Computed properties of Zr5S8 (R-3m)

The starting structure is a guess, made by putting other elements into another crystal's structure, and relaxing or resizing it with learned potentials.

We optimised the atoms and lattice with plane-wave r2SCAN in VASP, keeping the symmetry. For comparison we relaxed it with PBEsol (VASP), the machine-learned potential MACE-MPA-0 and vdW-DF3-opt2 (Quantum ESPRESSO).

Computing times, on virtual CPUs of a shared Intel Xeon server
Method | k-points | One run
r2SCAN (VASP) | 5×5×5 | not given
r2SCAN (GPAW) | 5×5×5 | 30 min on 8 CPUs
PBEsol (VASP) | 5×5×5 | not given
vdW-DF3-opt2 (Quantum ESPRESSO) | 5×5×5 | not given
MACE-MPA-0 | n/a | under 1 s on 1 CPU
One run is the wall time to compute the 13-atom cell from scratch, at fixed geometry with those k-points, plus any analysis of its bands, orbitals and charges, which differs between methods.

The formation energy's elemental references include the S8 molecule. vdW-DF3-opt2 is a nonlocal van der Waals functional of the third generation, whose exchange and kernel were fitted together to molecular dimers. The density of states is a broadened average over interpolated bands, and can be 20% or more from the value at the Fermi level itself.

The crystal is trigonal (R-3m). Its primitive cell in POSCAR format:
Zr5S8
1.0
3.6396 2.1013 5.9867
-3.6396 2.1013 5.9867
0 -4.2027 5.9867
S Zr
8 5
Direct
0.2474 0.2474 0.2474
0.7526 0.7526 0.7526
0.7502 0.2558 0.7502
0.2498 0.7442 0.2498
0.7502 0.7502 0.2558
0.2498 0.2498 0.7442
0.2558 0.7502 0.7502
0.7442 0.2498 0.2498
0 0 0
0.5 0.5 0.5
0 0 0.5
0.5 0 0
0 0.5 0

Method | Formation energy (eV/atom) | Volume per atom (Å³) | Bulk modulus (GPa) | Density of states within 0.4 eV of E_F (states/eV per atom)
r2SCAN | −1.867 | 21.13 | n/a | 0.36
PBEsol | −1.705 | 20.24 | n/a | 0.36
MACE-MPA-0 | −1.587 | 21.32 | 66 | n/a
vdW-DF3-opt2 | n/a | 20.58 | n/a | 0.38

It has no band gap in r2SCAN, and the states at the Fermi level are mainly Zr d. The tight-binding model GFN1-xTB disagrees on the density of states within 0.4 eV of E_F, giving 2.39 states/eV per atom.

At 0 K, MACE-MPA-0 finds no imaginary vibration at the zone centre.